Relaxed structures: F-43m ZnSe(100) on Pnma CaZrO3(010)

2 cells of ZnSe(100) on 1 of CaZrO3(010), with [001] along [001]; the film is strained by +2.1% and −1.3% in the plane and −0.4% along its normal. The learned potential PET-MAD placed the film on the substrate, for up to three pairs of terminations. DFT then relaxed up to 6 Å on each side of the interface, with the rest of the substrate held and the rest of the film rigid, and the same atoms of each slab alone.

The interface (10 Ca, 30 O, 14 Se, 14 Zn and 10 Zr atoms), relaxed in r2SCAN+rVV10:
78
Lattice="5.572 0 0 0 5.7655 0 0 0 51.2" pbc="T T F"
O 3.321 2.58 6.65
O 5.037 5.459 6.65
Ca 2.929 0.346 6.829
Ca 5.432 3.229 6.83
O 1.045 1.763 8.17
O 1.741 4.645 8.168
Zr 0.021 0.01 8.585
Zr 2.767 2.892 8.585
O 3.823 1.065 9.009
O 4.538 3.946 9.006
O 0.596 0.247 10.628
Ca 5.514 2.579 10.633
O 2.19 3.131 10.628
Ca 2.843 5.461 10.634
O 3.882 1.151 12.158
O 4.475 4.034 12.158
Zr 0 0 12.612
Zr 2.786 2.883 12.612
O 1.096 1.732 13.066
O 1.69 4.615 13.066
Ca 2.711 0.302 14.612
O 3.383 2.644 14.612
Ca 0.075 3.185 14.612
O 4.975 5.527 14.612
O 1.096 1.732 16.157
O 1.69 4.615 16.157
Zr 0 0 16.611
Zr 2.786 2.883 16.611
O 3.882 1.151 17.065
O 4.475 4.034 17.065
O 0.597 0.239 18.611
Ca 5.497 2.581 18.611
O 2.189 3.122 18.611
Ca 2.861 5.464 18.611
O 3.898 1.163 20.134
O 4.461 4.044 20.141
Zr 2.777 2.871 20.594
Zr 0.006 5.749 20.596
O 1.1 1.725 21.062
O 1.694 4.613 21.062
O 3.378 2.615 22.607
O 4.979 5.573 22.61
Ca 2.684 0.284 22.657
Ca 0.086 3.109 22.697
O 1.212 1.574 24.147
O 1.624 4.487 24.076
Zr 2.844 2.936 24.534
Zr 5.553 5.714 24.54
O 4.546 3.934 24.801
O 3.876 1.091 24.982
Zn 4.091 1.355 26.877
Se 2.64 3.055 27.539
Se 0.218 5.671 27.547
Zn 4.22 4.345 28.914
Zn 1.409 1.492 28.984
Se 2.838 0.037 30.351
Se 0.007 2.919 30.374
Zn 4.202 1.47 31.773
Zn 1.428 4.366 31.752
Se 0.029 0.035 33.165
Se 2.814 2.917 33.165
Zn 1.421 1.476 34.571
Zn 4.207 4.359 34.571
Se 2.814 0.035 35.978
Se 0.029 2.917 35.978
Zn 4.207 1.476 37.384
Zn 1.421 4.359 37.384
Se 0.029 0.035 38.79
Se 2.814 2.917 38.79
Zn 1.421 1.476 40.196
Zn 4.207 4.359 40.196
Se 2.8 0.037 41.603
Se 0.036 2.909 41.602
Zn 4.201 1.476 43.016
Zn 1.416 4.358 43.032
Se 2.983 3.079 44.481
Se 5.425 5.64 44.48
Zn 1.415 1.48 44.596

The strained slab of F-43m ZnSe(100) alone (14 Se and 14 Zn atoms), relaxed in r2SCAN+rVV10:
28
Lattice="5.572 0 0 0 5.7655 0 0 0 30.24" pbc="T T F"
Zn 4.204 1.469 6.505
Se 2.641 3.071 6.621
Se 0.197 5.631 6.619
Zn 1.421 1.465 8.082
Zn 4.208 4.348 8.068
Se 2.828 0.032 9.499
Se 0.014 2.898 9.5
Zn 4.208 1.464 10.911
Zn 1.422 4.347 10.891
Se 0.027 0.021 12.304
Se 2.813 2.904 12.304
Zn 1.42 1.462 13.71
Zn 4.206 4.345 13.71
Se 2.813 0.021 15.116
Se 0.027 2.904 15.116
Zn 4.206 1.462 16.523
Zn 1.42 4.345 16.523
Se 0.027 0.021 17.929
Se 2.813 2.904 17.929
Zn 1.42 1.462 19.335
Zn 4.206 4.345 19.335
Se 2.799 0.023 20.742
Se 0.035 2.895 20.741
Zn 4.2 1.462 22.155
Zn 1.414 4.344 22.171
Se 2.981 3.065 23.62
Se 5.423 5.626 23.619
Zn 1.413 1.466 23.735

The interface (10 Ca, 30 O, 14 Se, 14 Zn and 10 Zr atoms), relaxed in r2SCAN+rVV10:
78
Lattice="5.572 0 0 0 5.7655 0 0 0 51.2" pbc="T T F"
O 3.847 1.101 6.615
O 4.512 3.982 6.613
Zr 5.446 0.007 7.039
Zr 2.91 2.891 7.039
O 1.19 1.575 7.394
O 1.596 4.459 7.394
Ca 2.647 0.253 8.834
Ca 0.138 3.135 8.835
O 3.409 2.646 8.951
O 4.949 5.529 8.951
O 1.104 1.714 10.474
O 1.682 4.597 10.474
Zr 2.782 2.864 10.958
Zr 0.004 5.747 10.959
O 3.882 1.151 11.402
O 4.475 4.034 11.402
O 0.597 0.239 12.948
Ca 5.497 2.581 12.948
O 2.189 3.122 12.948
Ca 2.861 5.464 12.948
O 3.882 1.151 14.493
O 4.475 4.034 14.493
Zr 0 0 14.947
Zr 2.786 2.883 14.947
O 1.096 1.732 15.401
O 1.69 4.615 15.401
Ca 2.711 0.302 16.947
O 3.383 2.644 16.947
Ca 0.075 3.185 16.947
O 4.975 5.527 16.947
O 1.096 1.732 18.492
O 1.69 4.615 18.492
Zr 0 0 18.947
Zr 2.786 2.883 18.947
O 3.882 1.151 19.401
O 4.475 4.034 19.401
O 0.598 0.238 20.931
Ca 5.509 2.563 20.91
O 2.179 3.128 20.946
Ca 2.849 5.475 20.928
O 3.848 1.114 22.536
O 4.517 3.957 22.464
Zr 2.8 2.903 22.93
Zr 5.565 5.762 22.993
O 1.109 1.714 23.421
O 1.712 4.605 23.43
Ca 2.839 0.357 24.818
Ca 0.058 3.227 24.778
O 4.919 5.374 24.834
O 3.313 2.658 24.961
Zn 3.426 3.336 26.758
Se 2.15 5.118 27.543
Se 5.263 2.063 27.564
Zn 3.734 0.66 28.927
Zn 0.862 3.587 29.039
Se 2.35 2.143 30.355
Se 5.088 5.048 30.415
Zn 0.949 0.727 31.779
Zn 3.705 3.578 31.791
Se 5.11 2.15 33.186
Se 2.324 5.032 33.186
Zn 3.717 0.708 34.592
Zn 0.931 3.591 34.592
Se 2.324 2.15 35.998
Se 5.11 5.032 35.998
Zn 0.931 0.708 37.405
Zn 3.717 3.591 37.405
Se 5.11 2.15 38.811
Se 2.324 5.032 38.811
Zn 3.717 0.708 40.217
Zn 0.931 3.591 40.217
Se 2.31 2.152 41.624
Se 5.118 5.024 41.623
Zn 3.711 3.591 43.037
Zn 0.925 0.707 43.053
Se 4.935 1.99 44.501
Se 2.493 5.194 44.502
Zn 0.925 3.595 44.617

The interface (10 Ca, 30 O, 14 Se, 14 Zn and 10 Zr atoms), relaxed in r2SCAN+rVV10:
78
Lattice="5.572 0 0 0 5.7655 0 0 0 53.76" pbc="T T F"
O 3.847 1.101 6.614
O 4.512 3.982 6.612
Zr 5.446 0.007 7.038
Zr 2.91 2.891 7.038
O 1.19 1.575 7.393
O 1.596 4.459 7.393
Ca 2.647 0.253 8.833
Ca 0.138 3.135 8.834
O 3.409 2.646 8.95
O 4.949 5.529 8.95
O 1.104 1.714 10.473
O 1.682 4.597 10.473
Zr 2.782 2.864 10.957
Zr 0.004 5.747 10.958
O 3.882 1.151 11.401
O 4.475 4.034 11.401
O 0.597 0.239 12.947
Ca 5.497 2.581 12.947
O 2.189 3.122 12.947
Ca 2.861 5.464 12.947
O 3.882 1.151 14.492
O 4.475 4.034 14.492
Zr 0 0 14.946
Zr 2.786 2.883 14.946
O 1.096 1.732 15.4
O 1.69 4.615 15.4
Ca 2.711 0.302 16.946
O 3.383 2.644 16.946
Ca 0.075 3.185 16.946
O 4.975 5.527 16.946
O 1.096 1.732 18.491
O 1.69 4.615 18.491
Zr 0 0 18.946
Zr 2.786 2.883 18.946
O 3.882 1.151 19.4
O 4.475 4.034 19.4
O 0.593 0.243 20.942
Ca 5.509 2.583 20.928
O 2.189 3.129 20.938
Ca 2.85 5.464 20.929
O 3.829 1.085 22.549
O 4.523 3.973 22.532
Zr 0.015 0.018 22.975
Zr 2.77 2.905 22.976
O 1.051 1.766 23.39
O 1.728 4.651 23.398
Ca 2.911 0.359 24.73
Ca 5.452 3.239 24.74
O 3.337 2.613 24.909
O 5.014 5.46 24.919
Se 1.091 1.414 26.959
Zn 0 0.311 28.645
Zn 2.207 2.542 28.619
Se 1.116 4.318 29.938
Se 3.895 1.442 30.001
Zn 5.289 2.909 31.389
Zn 2.503 5.739 31.39
Se 1.109 1.441 32.784
Se 3.896 4.324 32.8
Zn 5.289 0 34.194
Zn 2.503 2.882 34.194
Se 3.896 1.441 35.6
Se 1.11 4.324 35.6
Zn 2.503 0 37.007
Zn 5.289 2.882 37.007
Se 1.11 1.441 38.413
Se 3.896 4.324 38.413
Zn 5.289 0 39.819
Zn 2.503 2.882 39.819
Se 3.896 1.441 41.225
Se 1.11 4.324 41.225
Zn 5.296 2.904 42.625
Zn 2.49 5.748 42.626
Se 1.108 1.443 44.033
Se 3.894 4.325 44.065
Zn 4.938 0.357 45.359
Zn 2.85 2.534 45.361
Se 3.884 1.434 47.082

The strained slab of F-43m ZnSe(100) alone (14 Se and 14 Zn atoms), relaxed in r2SCAN+rVV10:
28
Lattice="5.572 0 0 0 5.7655 0 0 0 33.6" pbc="T T F"
Se 1.103 1.449 6.728
Zn 0.064 0.361 8.45
Zn 2.15 2.529 8.453
Se 1.104 4.327 9.744
Se 3.892 1.445 9.78
Zn 5.271 2.91 11.185
Zn 2.514 5.742 11.183
Se 1.107 1.444 12.57
Se 3.89 4.325 12.599
Zn 5.284 0.001 13.984
Zn 2.498 2.884 13.984
Se 3.891 1.442 15.39
Se 1.105 4.325 15.39
Zn 2.498 0.001 16.797
Zn 5.284 2.884 16.797
Se 1.105 1.442 18.203
Se 3.891 4.325 18.203
Zn 5.284 0.001 19.609
Zn 2.498 2.884 19.609
Se 3.891 1.442 21.016
Se 1.105 4.325 21.016
Zn 5.292 2.905 22.415
Zn 2.485 5.749 22.416
Se 1.103 1.445 23.824
Se 3.89 4.327 23.855
Zn 4.934 0.359 25.15
Zn 2.845 2.535 25.151
Se 3.88 1.436 26.872
